Relaxed structures from a DFT study of amorphous Ir80C20; melt-quenched

They can include metastable forms, forms that only their symmetry keeps from distorting, and reference structures, such as a clean host or a free molecule. Many lattices were held, and may come from another functional. Learned potentials proposed many of the starting structures, and made any amorphous part.

A cell of the glass (28 C and 112 Ir atoms), relaxed in PBEsol with its volume free:
140
Lattice="12.3702 0 0 0 12.3702 0 0 0 12.3702" pbc="T T T"
C 6.296 2.868 0.019
Ir 2.882 3.854 0.087
Ir 8.996 8.89 0.131
Ir 6.293 0.825 0.156
Ir 12.36 1.85 0.202
C 9.031 2.821 0.285
Ir 6.483 8.051 0.336
C 0.578 6.491 0.437
Ir 10.93 6.939 0.364
Ir 1.672 9.987 0.361
C 3.144 1.911 0.677
Ir 2.318 7.441 0.666
Ir 12.326 4.618 0.809
Ir 8.413 11.559 0.902
Ir 2 0.172 1.079
Ir 9.558 4.838 1.283
Ir 4.085 10.79 1.262
C 8.125 6.25 1.503
Ir 10.54 10.176 1.605
C 1.755 4.379 1.683
Ir 0.091 8.426 1.834
Ir 6.178 5.907 1.892
C 11.698 1.708 2.032
Ir 6.138 2.902 1.961
Ir 4.312 1.055 2.082
Ir 8.73 2.25 2.125
Ir 3.331 5.589 2.119
Ir 4.509 8.083 2.103
Ir 6.47 10.092 2.105
C 4.933 4.438 2.188
Ir 2.007 2.493 2.401
Ir 10.45 0.203 2.473
Ir 7.93 7.999 2.54
Ir 0.4 11.092 2.47
Ir 6.865 0.291 2.694
Ir 2.324 9.271 2.8
Ir 11.151 3.422 2.92
Ir 11.365 6.182 2.903
C 9.188 3.855 3.125
Ir 8.686 10.604 3.416
Ir 1.171 4.884 3.611
Ir 8.261 5.575 3.697
Ir 10.455 8.695 3.671
Ir 4.755 11.286 3.703
Ir 2.36 0.031 3.772
Ir 4.212 3.454 3.821
Ir 0.027 1.263 3.894
C 9.83 6.811 4.026
Ir 5.963 7.114 4.249
Ir 0.92 7.484 4.178
Ir 8.898 0.698 4.494
Ir 6.729 2.256 4.461
Ir 3.413 6.558 4.488
Ir 4.192 8.963 4.577
Ir 6.661 9.569 4.732
Ir 0.987 10.286 4.83
C 12.004 8.817 4.897
Ir 4.404 1.145 5.012
Ir 9.252 3.255 5.035
C 4.451 4.987 5.128
Ir 2.06 2.528 5.218
Ir 10.989 11.635 5.221
Ir 6.636 12.15 5.341
Ir 11.895 3.458 5.428
Ir 8.555 7.821 5.406
C 1.308 4.384 5.54
Ir 10.403 5.638 5.507
Ir 6.429 4.876 5.58
C 6.858 6.779 6.021
Ir 3.282 11.097 5.951
C 7.507 3.21 6.133
Ir 8.641 10.395 6.109
Ir 1.036 0.209 6.152
C 9.829 0.591 6.246
Ir 2.314 8.42 6.242
C 1.498 5.424 6.507
Ir 10.849 9.068 6.473
Ir 4.21 3.548 6.579
Ir 0.087 6.868 6.726
Ir 5.149 9.254 6.943
Ir 6.247 1.852 7.021
Ir 3.318 6.106 7.07
C 11.378 10.925 7.054
C 7.342 11.509 7.131
Ir 10.498 2.108 7.246
Ir 3.203 1.135 7.337
Ir 8.629 4.466 7.261
Ir 0.843 10.232 7.503
Ir 0.638 2.582 7.585
Ir 9.8 6.996 7.708
Ir 7.203 7.698 7.723
Ir 5.343 11.832 7.658
Ir 11.243 4.697 7.798
C 4.514 7.598 7.758
Ir 8.829 0.176 8.003
C 4.65 4.249 8.412
Ir 1.4 5.031 8.547
Ir 1.753 7.604 8.612
Ir 7.313 10.196 8.641
Ir 3.069 11.134 8.607
C 7.318 1.753 8.751
Ir 1.061 0.407 8.858
Ir 6.528 3.682 8.859
Ir 5.251 6.13 8.869
Ir 3.076 3.145 9.031
Ir 11.608 8.452 8.984
Ir 11.082 11.242 8.969
C 9.625 4.574 9.09
Ir 9.08 2.665 9.287
Ir 3.861 8.819 9.263
Ir 7.922 5.841 9.415
C 0.332 2.262 9.515
Ir 4.422 0.893 9.601
Ir 6.868 0.179 9.902
Ir 8.83 8.306 9.871
Ir 11.141 1.208 10.033
C 10.315 9.699 9.992
C 0.195 5.465 10.107
Ir 10.633 6.008 10.136
Ir 1.459 9.684 10.123
Ir 6.222 8.341 10.184
Ir 3.198 6.394 10.699
Ir 8.877 10.988 10.714
Ir 0.844 3.702 10.768
Ir 5.082 3.127 10.901
Ir 0.617 7.263 10.949
Ir 3.369 11.396 11.138
Ir 2.463 1.529 11.153
Ir 0.658 11.914 11.262
Ir 8.811 1.236 11.414
Ir 10.523 3.505 11.449
Ir 7.76 3.814 11.404
Ir 5.907 5.86 11.397
C 4.203 4.874 11.471
Ir 11.53 9.576 11.619
Ir 6.464 10.476 11.747
Ir 4.184 8.806 11.816
Ir 8.473 6.489 11.877
C 5.027 11.755 12.085
Ir 10.745 12.143 12.269

A cell of the glass (28 C and 112 Ir atoms), relaxed in PBEsol with its volume free:
140
Lattice="12.3814 0 0 0 12.3814 0 0 0 12.3814" pbc="T T T"
Ir 6.121 0.54 0.046
Ir 11.498 0.91 0.227
C 7.849 5.924 0.189
C 1.664 7.618 0.205
C 9.945 3.72 0.286
Ir 3.312 6.434 0.391
C 10.02 2.268 0.473
Ir 4.978 2.921 0.556
C 9.674 7.898 0.62
Ir 5.138 10.598 0.795
Ir 10.188 10.992 0.816
Ir 3.659 0.283 0.939
Ir 11.323 4.953 1.191
Ir 7.405 2.42 1.259
Ir 6.56 4.968 1.297
Ir 1.527 4.807 1.464
Ir 7.153 9.44 1.595
Ir 0.375 7.212 1.653
Ir 0.225 10.008 1.737
Ir 8.03 12.264 1.705
Ir 2.683 2.458 1.785
Ir 8.221 7.122 1.765
Ir 1.109 0.181 1.887
Ir 0.145 2.604 1.863
Ir 4.722 8.216 1.898
Ir 2.834 10.342 1.962
Ir 8.984 4.202 2.069
Ir 10.57 8.51 2.239
Ir 4.08 4.657 2.258
Ir 10.061 1.664 2.377
Ir 5.588 1.121 2.545
Ir 2.61 6.882 3.024
C 3.214 8.778 3.109
Ir 8.954 10.292 3.172
Ir 10.18 6.132 3.277
Ir 11.203 11.729 3.258
Ir 5.659 6.28 3.515
Ir 6.562 3.667 3.587
Ir 11.184 3.754 3.662
Ir 6.603 11.376 3.757
Ir 1.434 3.728 3.852
Ir 3.943 11.928 3.903
Ir 0.514 8.547 3.958
Ir 6.175 8.788 4.003
Ir 1.296 11.083 4.008
Ir 3.965 2.459 4.136
Ir 0.228 5.968 4.232
Ir 8.849 0.207 4.298
Ir 8.87 2.779 4.395
C 7.22 5.392 4.417
Ir 8.653 7.922 4.392
C 8.549 5.899 4.504
Ir 1.327 1.254 4.644
C 5.06 10.375 4.658
C 11.868 0.478 4.758
Ir 3.513 5.179 4.791
Ir 10.709 9.338 4.865
Ir 3.183 9.485 5.021
Ir 6.43 1.329 5.089
C 2.313 2.807 5.419
C 5.508 3.052 5.397
C 2.572 11.39 5.507
Ir 11.202 2.07 5.635
Ir 4.66 7.425 5.644
Ir 9.816 4.873 5.655
Ir 2.009 7.23 5.712
Ir 8.127 10.129 5.712
C 11.46 6.056 5.794
C 8.177 1.222 5.978
Ir 6.061 4.943 6.037
Ir 11.685 11.354 6.047
C 8.157 8.178 6.335
Ir 3.384 0.57 6.462
Ir 1.529 4.421 6.488
Ir 5.52 9.854 6.537
Ir 10.086 7.35 6.593
C 5.453 0.584 6.691
Ir 3.919 3.243 6.688
Ir 0.088 8.804 6.821
Ir 9.073 2.725 7.037
Ir 9.392 12.346 6.976
Ir 1.726 10.816 7.243
C 5.777 11.686 7.249
Ir 6.7 7.347 7.317
Ir 0.509 0.946 7.41
Ir 3.683 5.798 7.432
C 7.379 5.517 7.471
Ir 12.033 5.893 7.653
Ir 9.847 9.789 7.715
C 1.087 2.929 7.756
Ir 11.494 3.251 8.058
Ir 9.224 5.211 8.131
Ir 4.278 8.275 8.14
Ir 7.432 10.965 8.144
Ir 1.742 7.435 8.327
Ir 5.272 1.742 8.408
Ir 6.864 3.826 8.421
Ir 4.097 11.253 8.404
C 11.645 9.046 8.638
Ir 7.785 1.149 8.719
Ir 2.597 1.889 8.674
Ir 11.861 11.142 8.686
Ir 4.065 3.963 9.231
Ir 8.015 8.473 9.155
Ir 10.405 7.413 9.263
Ir 1.248 4.202 9.41
Ir 2.506 9.499 9.595
Ir 1.78 12.016 9.576
Ir 9.433 2.8 9.776
C 1.756 6.099 9.751
Ir 5.73 9.637 9.843
Ir 9.443 11.597 9.757
Ir 3.693 6.488 9.937
Ir 12.133 1.317 9.97
Ir 6.024 12.179 10.019
C 10.199 1.029 10.219
Ir 11.107 4.904 10.183
C 7.087 4.545 10.299
Ir 0.179 8.519 10.321
Ir 6.835 2.562 10.787
Ir 8.607 5.795 10.753
Ir 4.145 1.572 10.867
C 7.417 9.058 10.944
Ir 3.749 11.268 11.067
C 10.524 10.766 11.24
C 9.625 4.152 11.306
Ir 5.421 4.948 11.252
Ir 9.549 9.064 11.301
Ir 0.053 11.202 11.346
Ir 0.905 6.036 11.499
C 4.891 6.83 11.551
Ir 0.265 3.344 11.722
Ir 2.818 3.788 11.658
Ir 4.197 8.699 11.69
Ir 8.873 1.013 11.79
Ir 1.676 1.129 11.85
Ir 10.924 6.977 11.822
Ir 7.603 10.895 11.755
Ir 6.703 7.532 12.037
Ir 1.818 9.515 12.122

A cell of the glass (28 C and 112 Ir atoms), relaxed in PBEsol with its volume free:
140
Lattice="12.3782 0 0 0 12.3782 0 0 0 12.3782" pbc="T T T"
C 8.623 0.83 0.281
Ir 1.645 3.006 0.433
Ir 7.419 10.051 0.49
Ir 6.719 0.356 0.573
Ir 4.052 3.706 0.627
Ir 7.361 7.24 0.586
Ir 2.917 8.213 0.556
C 8.633 5.555 0.692
Ir 6.615 3.165 0.832
C 12.152 10.555 0.935
Ir 10.245 9.597 0.972
Ir 11.485 1.083 1.24
Ir 0.382 8.587 1.193
Ir 4.87 10.95 1.19
C 9.551 0.883 1.366
Ir 11.579 3.77 1.409
Ir 2.851 5.723 1.749
Ir 4.805 1.509 1.817
Ir 2.456 0.265 1.868
Ir 5.601 5.406 1.918
Ir 9.515 6.944 1.99
C 7.817 11.201 2.044
C 1.514 1.919 2.058
Ir 5.343 8.397 2.142
C 3.578 7.539 2.327
C 11.171 7.98 2.312
C 9.885 3.783 2.387
Ir 12.171 6.198 2.397
Ir 8.153 4.623 2.457
Ir 0.186 11.38 2.644
Ir 9.656 11.67 2.632
Ir 8.318 9.261 2.819
Ir 1.377 3.757 3.018
C 4.721 10.098 2.961
Ir 9.553 1.902 3.164
Ir 4.079 3.74 3.346
Ir 7.217 6.969 3.301
Ir 6.654 12.189 3.317
Ir 6.617 2.581 3.437
C 1.452 5.807 3.45
Ir 1.886 7.791 3.386
Ir 10.86 9.499 3.577
Ir 0.229 1.455 3.678
C 7.884 1.214 3.996
Ir 11.024 4.228 3.985
Ir 4.248 6.469 3.954
Ir 4.173 0.69 4.093
Ir 6.234 9.73 4.316
Ir 3.337 10.065 4.306
C 10.821 1.17 4.544
Ir 6.204 4.913 4.5
Ir 10.704 6.976 4.504
Ir 0.759 9.739 4.575
Ir 1.882 12.109 4.734
Ir 2.511 2.438 4.968
Ir 8.745 5.401 5.013
Ir 8.96 10.676 5.111
Ir 8.366 8.149 5.247
Ir 11.446 11.768 5.157
Ir 1.892 5.08 5.271
Ir 4.939 2.789 5.783
Ir 5.805 7.586 5.85
Ir 5.542 11.835 5.802
Ir 7.866 0.639 5.91
Ir 9.997 2.293 5.935
Ir 0.147 2.919 5.874
Ir 3.103 7.676 5.851
Ir 7.524 3.243 5.988
Ir 0.578 7.493 5.982
Ir 10.988 9.209 6.179
Ir 11.703 5.289 6.306
Ir 4.411 5.302 6.575
Ir 4.423 9.669 6.582
Ir 3.531 0.817 6.73
Ir 6.989 9.813 6.802
Ir 1.93 10.296 6.806
C 9.095 11.693 6.765
Ir 0.824 0.414 7.032
C 5.935 4.035 7.113
Ir 9.682 6.966 7.084
Ir 7.123 5.84 7.168
C 1.135 2.342 7.48
Ir 9.418 4.393 7.539
C 3.11 6.608 7.542
C 0.977 8.799 7.547
Ir 10.671 0.1 7.612
Ir 2.838 3.273 7.623
Ir 6.06 1.256 7.706
Ir 1.38 5.696 7.923
C 11.367 4.425 8.052
C 10.399 9.352 8.067
Ir 8.756 1.871 8.27
Ir 11.754 2.493 8.425
Ir 11.815 7.92 8.437
Ir 5.334 11.155 8.436
Ir 5.449 8.408 8.533
Ir 8.026 11.648 8.471
C 8.095 6.852 8.572
C 3.914 7.139 8.579
Ir 8.531 8.852 8.583
Ir 2.754 11.831 8.74
Ir 7.001 3.702 8.773
C 2.361 4.482 9.16
Ir 5.25 5.759 9.233
Ir 1.554 9.455 9.413
Ir 3.907 1.698 9.503
C 5.84 2.179 9.516
Ir 10.313 10.661 9.53
Ir 0.238 11.919 9.49
Ir 9.692 6.291 9.69
C 1.905 0.816 9.907
Ir 12.032 4.806 9.877
Ir 10.356 0.999 10.138
Ir 1.565 2.834 10.064
Ir 9.678 3.611 10.101
Ir 1.051 6.969 10.307
Ir 6.755 10.037 10.293
Ir 6.099 0.408 10.415
Ir 7.105 7.262 10.353
Ir 3.536 7.784 10.381
Ir 3.886 10.383 10.525
Ir 5.359 3.586 10.844
Ir 3.049 5.036 10.9
Ir 11.702 8.842 10.963
Ir 9.051 8.879 11.199
Ir 8.604 11.741 11.21
Ir 8.013 2.084 11.251
C 10.372 7.362 11.27
Ir 7.755 4.806 11.406
Ir 11.731 2.635 11.481
Ir 1.216 0.646 11.757
Ir 5.234 6.108 11.842
Ir 11.371 11.522 11.757
Ir 3.914 0.595 11.939
Ir 5.359 8.674 11.969
Ir 1.527 10.41 12.028
Ir 10.464 5.548 12.093
C 1.274 7.338 12.27
C 3.346 11.111 12.312
Ir 0.753 5.409 12.35
